Relaxed surfaces of NbN5Hf4 (P-6m2)

Miller indices refer to the conventional cell with roughly a = 3.1 Å, c = 13.6 Å. A slab's termination, or an adsorbate's site, needn't be the most stable one. Unless it was free, the lattice is the bulk crystal's, which may come from another functional.

A (10-10) slab (16 Hf, 20 N and 4 Nb atoms), relaxed in r2SCAN with the first 16 atoms held:
40
Lattice="3.1366 0 0 0 13.4721 0 0 0 27.6765" pbc="T T F"
Hf 1.568 2.723 12.027
N 1.568 6.736 12.027
Hf 1.568 10.749 12.027
Nb 0 0 12.933
N 0 3.981 12.933
N 0 9.491 12.933
N 1.568 1.347 13.838
Hf 1.568 5.287 13.838
Hf 1.568 8.185 13.838
N 1.568 12.125 13.838
Hf 0 2.723 14.744
N 0 6.736 14.744
Hf 0 10.749 14.744
Nb 1.568 0 15.649
N 1.568 3.981 15.649
N 1.568 9.491 15.649
Nb 0 0 7.851
N 1.568 1.363 8.479
N 1.568 12.109 8.479
Hf 0 2.626 9.392
Hf 0 10.846 9.392
N 1.568 4.021 10.079
N 1.568 9.451 10.079
Nb 1.568 0 10.327
N 0 1.361 11.132
Hf 0 5.216 11.078
Hf 0 8.256 11.078
N 0 12.111 11.132
N 0 1.382 16.513
Hf 0 5.284 16.544
Hf 0 8.188 16.544
N 0 12.09 16.513
Hf 1.568 2.751 17.423
N 1.568 6.736 17.446
Hf 1.568 10.721 17.423
N 0 3.884 18.476
N 0 9.588 18.476
Hf 1.568 5.341 19.163
Hf 1.568 8.131 19.163
N 0 6.736 19.823

A (10-11) slab (16 Hf, 20 N and 4 Nb atoms), relaxed in r2SCAN with the first 18 atoms held:
40
Lattice="3.1366 0 0 1.5683 13.7432 0 0 0 27.5838" pbc="T T F"
Hf 3.137 10.179 11.4
N 1.568 8.767 12.039
Hf 3.137 4.467 12.095
Hf 1.568 1.774 12.476
Hf 3.137 7.308 12.668
Nb 1.568 12.669 12.826
N 1.568 5.708 13.269
N 3.137 11.17 13.447
N 3.137 2.829 13.613
N 1.568 0.067 13.979
Hf 1.568 9.642 14.063
N 3.137 8.23 14.702
Hf 1.568 3.93 14.758
Hf 3.137 1.237 15.139
Hf 1.568 6.771 15.331
Nb 3.137 12.132 15.488
N 3.137 5.171 15.932
N 1.568 10.633 16.11
Nb 1.568 13.641 7.847
N 3.137 12.178 8.199
N 1.568 1.129 8.744
Hf 1.568 10.764 8.84
N 3.137 9.248 9.262
Hf 3.137 2.209 9.882
Hf 1.568 7.79 10.096
Nb 3.137 13.168 10.266
N 3.137 6.486 10.698
N 1.568 11.681 10.789
N 1.568 3.399 10.871
N 3.137 0.624 11.319
N 1.568 2.26 16.258
N 1.568 13.33 16.613
Hf 3.137 9.085 16.684
Hf 3.137 3.406 17.396
N 1.568 7.745 17.496
Hf 1.568 0.762 17.8
Hf 3.137 6.233 17.883
N 1.568 4.698 18.521
N 3.137 1.68 19.019
Hf 1.568 3.06 19.813

A (20-21) slab (32 Hf, 40 N and 8 Nb atoms), relaxed in r2SCAN with the first 38 atoms held:
80
Lattice="3.1366 0 0 1.5683 27.0807 0 0 0 28.5933" pbc="T T F"
Hf 3.137 23.917 11.731
Hf 3.137 7.781 11.925
N 1.568 17.093 11.953
Hf 1.568 2.255 12.278
N 3.137 11.701 12.32
N 1.568 22.575 12.506
N 3.137 14.381 12.59
N 1.568 6.248 12.68
Nb 1.568 26.536 12.905
Hf 3.137 18.301 12.985
Hf 1.568 10.241 13.083
N 3.137 3.416 13.305
Hf 3.137 21.185 13.276
Hf 1.568 15.659 13.629
N 3.137 25.105 13.671
N 1.568 0.704 13.941
N 3.137 8.898 13.857
N 1.568 19.652 14.032
Hf 1.568 4.624 14.337
Nb 3.137 12.859 14.257
Hf 1.568 23.645 14.434
Hf 1.568 7.508 14.627
N 3.137 16.82 14.656
Hf 3.137 1.983 14.98
N 1.568 11.428 15.023
N 3.137 22.302 15.209
N 1.568 14.108 15.293
N 3.137 5.975 15.383
Nb 3.137 26.263 15.608
Hf 1.568 18.028 15.688
Hf 3.137 9.968 15.785
N 1.568 3.144 16.007
Hf 1.568 20.912 15.979
Hf 3.137 15.387 16.332
N 1.568 24.833 16.374
N 3.137 0.432 16.644
N 1.568 8.626 16.56
N 3.137 19.38 16.734
Nb 1.568 26.972 7.854
N 3.137 25.554 8.34
N 1.568 1.2 8.614
Hf 1.568 24.218 9.128
Nb 3.137 13.365 9.2
Hf 3.137 2.378 9.637
N 1.568 11.938 9.703
N 3.137 22.756 9.7
N 1.568 14.67 9.971
Nb 3.137 26.749 10.314
N 1.568 3.713 10.445
Hf 3.137 10.575 10.48
Hf 1.568 21.399 10.672
N 1.568 9.12 11.043
Hf 3.137 15.83 11.014
N 1.568 25.338 10.981
N 3.137 0.969 11.247
N 3.137 20.155 11.404
Hf 3.137 4.796 11.551
Nb 1.568 13.119 11.651
Hf 3.137 4.347 17.029
Nb 1.568 12.584 16.976
Hf 3.137 23.351 17.096
Hf 3.137 7.236 17.32
N 1.568 16.511 17.346
Hf 1.568 1.731 17.646
N 3.137 11.127 17.687
N 3.137 13.88 17.971
N 1.568 22.094 18.037
N 1.568 5.7 18.071
Hf 3.137 17.766 18.361
Hf 1.568 9.667 18.45
Hf 3.137 20.627 18.572
N 3.137 2.76 18.807
Hf 1.568 15.171 19.027
N 3.137 8.434 19.381
N 1.568 19.16 19.357
Hf 1.568 4.139 19.64
Hf 1.568 6.915 19.92
N 3.137 16.21 20.148
N 3.137 5.459 20.434
Hf 1.568 17.66 20.803

A (10-12) slab (20 Hf, 25 N and 5 Nb atoms), relaxed in r2SCAN with the first 17 atoms held:
50
Lattice="3.1366 0 0 0 14.5263 0 0 0 27.9324" pbc="T T F"
Hf 0 9.292 11.856
N 1.568 7.786 12.225
N 1.568 13.405 12.539
Hf 0 6.237 12.577
N 0 1.66 12.684
N 1.568 4.554 12.875
Nb 1.568 11.478 13.714
Hf 0 14.342 13.893
Hf 1.568 2.533 14.012
N 0 9.891 14.05
Hf 1.568 8.276 14.376
N 0 6.77 14.745
Hf 1.568 5.221 15.096
N 0 12.389 15.058
N 1.568 0.644 15.203
N 0 3.538 15.394
Nb 0 10.463 16.234
N 1.568 0.601 7.776
Hf 0 1.632 8.635
Nb 1.568 13.482 8.903
Hf 1.568 4.51 8.991
N 0 11.917 9.048
Hf 1.568 10.415 9.413
N 0 8.864 9.594
N 1.568 2.66 10.076
Hf 1.568 7.33 10.058
N 0 14.424 10.094
N 0 5.581 10.374
Hf 1.568 0.876 11.336
Nb 0 12.489 11.266
Hf 0 3.571 11.438
N 1.568 10.899 11.485
N 1.568 8.894 16.48
Hf 1.568 13.3 16.457
Hf 0 1.513 16.557
Hf 0 7.315 16.943
N 1.568 5.814 17.282
Hf 0 4.236 17.519
N 1.568 11.344 17.543
N 1.568 2.636 17.829
N 0 14.036 17.863
Nb 1.568 9.322 18.576
Hf 0 12.057 19.117
N 0 7.805 19.178
Hf 1.568 0.254 19.344
Hf 1.568 6.226 19.37
N 0 4.703 19.814
Hf 1.568 3.086 19.907
N 0 1.589 20.118
N 1.568 12.922 20.109
